Relaxed surfaces of SiCu2Zn3S6 (C2)

Miller indices refer to the conventional cell with roughly a = 5.3 Å, b = 16.0 Å, c = 5.3 Å, beta = 90.1°. A slab's termination, or an adsorbate's site, needn't be the most stable one. Unless it was free, the lattice is the bulk crystal's, which may come from another functional.

A (001) slab with CO added as an adsorbate (1 C, 8 Cu, 1 O, 24 S, 4 Si and 12 Zn atoms), relaxed in r2SCAN with the first 33 atoms held:
50
Lattice="5.2852 0 0 0 15.7687 0 0 0 24.7869" pbc="T T F"
Cu 0.066 2.547 6.819
S 1.471 4.1 6.879
Cu 5.282 7.887 6.886
Zn 5.234 13.187 6.918
S 3.784 11.662 6.996
S 3.952 1.015 7.228
S 3.675 6.548 7.151
S 1.596 9.23 7.192
S 1.388 14.733 7.259
Zn 0 5.16 8.3
Zn 2.59 2.733 8.356
Si 2.663 7.875 8.488
Zn 5.257 10.43 8.462
Zn 2.678 13.071 8.538
Si 0.019 0.094 8.578
S 1.331 6.665 9.725
S 1.291 1.271 9.805
S 4.008 3.903 9.803
S 3.88 9.089 9.798
S 1.289 11.804 9.835
S 4.071 14.527 9.8
Zn 2.623 5.22 11.034
Cu 0.001 7.88 11.146
Cu 2.644 10.479 11.128
Cu 2.643 15.764 11.141
Cu 0 2.595 11.159
Zn 0.022 13.104 11.253
S 4.049 1.205 12.489
S 1.356 3.92 12.452
S 3.858 6.643 12.487
S 1.354 9.156 12.482
S 3.922 11.788 12.484
S 1.314 14.549 12.561
Zn 5.249 5.18 13.748
Si 2.623 7.973 13.71
Si 5.263 0.002 13.792
Zn 2.679 2.53 13.813
Zn 0.052 10.619 13.928
Zn 2.648 13.064 13.972
S 1.265 6.833 15.029
S 1.172 1.242 15.061
S 3.974 8.903 15.058
S 4.164 14.517 15.116
S 4.16 3.754 15.285
Zn 2.703 5.276 15.346
S 1.173 11.998 15.402
Cu 2.575 10.439 15.458
Cu 2.344 15.385 16.088
C 1.772 14.718 17.678
O 1.388 14.331 18.672

A (001) slab (8 Cu, 24 S, 4 Si and 12 Zn atoms), relaxed in r2SCAN with the first 33 atoms held:
48
Lattice="5.2852 0 0 0 15.7687 0 0 0 24.7869" pbc="T T F"
Cu 0.066 2.547 6.819
S 1.471 4.1 6.879
Cu 5.282 7.887 6.886
Zn 5.234 13.187 6.918
S 3.784 11.662 6.996
S 3.952 1.015 7.228
S 3.675 6.548 7.151
S 1.596 9.23 7.192
S 1.388 14.733 7.259
Zn 0 5.16 8.3
Zn 2.59 2.733 8.356
Si 2.663 7.875 8.488
Zn 5.257 10.43 8.462
Zn 2.678 13.071 8.538
Si 0.019 0.094 8.578
S 1.331 6.665 9.725
S 1.291 1.271 9.805
S 4.008 3.903 9.803
S 3.88 9.089 9.798
S 1.289 11.804 9.835
S 4.071 14.527 9.8
Zn 2.623 5.22 11.034
Cu 0.001 7.88 11.146
Cu 2.644 10.479 11.128
Cu 2.643 15.764 11.141
Cu 0 2.595 11.159
Zn 0.022 13.104 11.253
S 4.049 1.205 12.489
S 1.356 3.92 12.452
S 3.858 6.643 12.487
S 1.354 9.156 12.482
S 3.922 11.788 12.484
S 1.314 14.549 12.561
Zn 5.251 5.187 13.748
Si 2.625 7.978 13.709
Zn 2.673 2.545 13.822
Si 5.266 15.758 13.798
Zn 0.053 10.616 13.93
Zn 2.643 13.042 13.987
S 1.255 6.849 15.027
S 1.051 1.342 15.094
S 3.978 8.901 15.058
S 4.256 14.429 15.137
S 4.145 3.777 15.29
Zn 2.698 5.306 15.364
S 1.172 11.983 15.408
Cu 2.639 15.756 15.406
Cu 2.574 10.428 15.467

A (001) slab (8 Cu, 24 S, 4 Si and 12 Zn atoms), relaxed in HSE06+D4 with the first 33 atoms held:
48
Lattice="5.2852 0 0 0 15.7687 0 0 0 24.7869" pbc="T T F"
Cu 0.066 2.547 6.819
S 1.471 4.1 6.879
Cu 5.282 7.887 6.886
Zn 5.234 13.187 6.918
S 3.784 11.662 6.996
S 3.952 1.015 7.228
S 3.675 6.548 7.151
S 1.596 9.23 7.192
S 1.388 14.733 7.259
Zn 0 5.16 8.3
Zn 2.59 2.733 8.356
Si 2.663 7.875 8.488
Zn 5.257 10.43 8.462
Zn 2.678 13.071 8.538
Si 0.019 0.094 8.578
S 1.331 6.665 9.725
S 1.291 1.271 9.805
S 4.008 3.903 9.803
S 3.88 9.089 9.798
S 1.289 11.804 9.835
S 4.071 14.527 9.8
Zn 2.623 5.22 11.034
Cu 0.001 7.88 11.146
Cu 2.644 10.479 11.128
Cu 2.643 15.764 11.141
Cu 0 2.595 11.159
Zn 0.022 13.104 11.253
S 4.049 1.205 12.489
S 1.356 3.92 12.452
S 3.858 6.643 12.487
S 1.354 9.156 12.482
S 3.922 11.788 12.484
S 1.314 14.549 12.561
Zn 5.253 5.187 13.733
Si 2.626 7.975 13.684
Zn 2.67 2.545 13.808
Si 5.267 15.759 13.774
Zn 0.053 10.612 13.911
Zn 2.644 13.048 13.969
S 1.261 6.861 14.994
S 3.987 8.875 15.023
S 1.039 1.34 15.061
S 4.271 14.428 15.099
S 4.15 3.776 15.271
Zn 2.709 5.318 15.363
S 1.176 11.978 15.382
Cu 2.641 15.753 15.417
Cu 2.597 10.422 15.486

A (001) slab with CO added as an adsorbate (1 C, 8 Cu, 1 O, 24 S, 4 Si and 12 Zn atoms), relaxed in HSE06+D4 with the first 33 atoms held:
50
Lattice="5.2852 0 0 0 15.7687 0 0 0 24.7869" pbc="T T F"
Cu 0.066 2.547 6.819
S 1.471 4.1 6.879
Cu 5.282 7.887 6.886
Zn 5.234 13.187 6.918
S 3.784 11.662 6.996
S 3.952 1.015 7.228
S 3.675 6.548 7.151
S 1.596 9.23 7.192
S 1.388 14.733 7.259
Zn 0 5.16 8.3
Zn 2.59 2.733 8.356
Si 2.663 7.875 8.488
Zn 5.257 10.43 8.462
Zn 2.678 13.071 8.538
Si 0.019 0.094 8.578
S 1.331 6.665 9.725
S 1.291 1.271 9.805
S 4.008 3.903 9.803
S 3.88 9.089 9.798
S 1.289 11.804 9.835
S 4.071 14.527 9.8
Zn 2.623 5.22 11.034
Cu 0.001 7.88 11.146
Cu 2.644 10.479 11.128
Cu 2.643 15.764 11.141
Cu 0 2.595 11.159
Zn 0.022 13.104 11.253
S 4.049 1.205 12.489
S 1.356 3.92 12.452
S 3.858 6.643 12.487
S 1.354 9.156 12.482
S 3.922 11.788 12.484
S 1.314 14.549 12.561
Zn 5.251 5.181 13.732
Si 2.625 7.973 13.685
Si 5.265 0.005 13.772
Zn 2.678 2.526 13.804
Zn 0.051 10.617 13.908
Zn 2.65 13.071 13.949
S 1.151 1.254 15.036
S 1.266 6.852 14.995
S 3.979 8.888 15.026
S 4.187 14.51 15.084
S 4.161 3.758 15.267
Zn 2.705 5.29 15.337
S 1.173 12 15.373
Cu 2.587 10.438 15.479
Cu 2.334 15.365 16.009
C 1.645 14.589 17.551
O 1.193 14.168 18.491
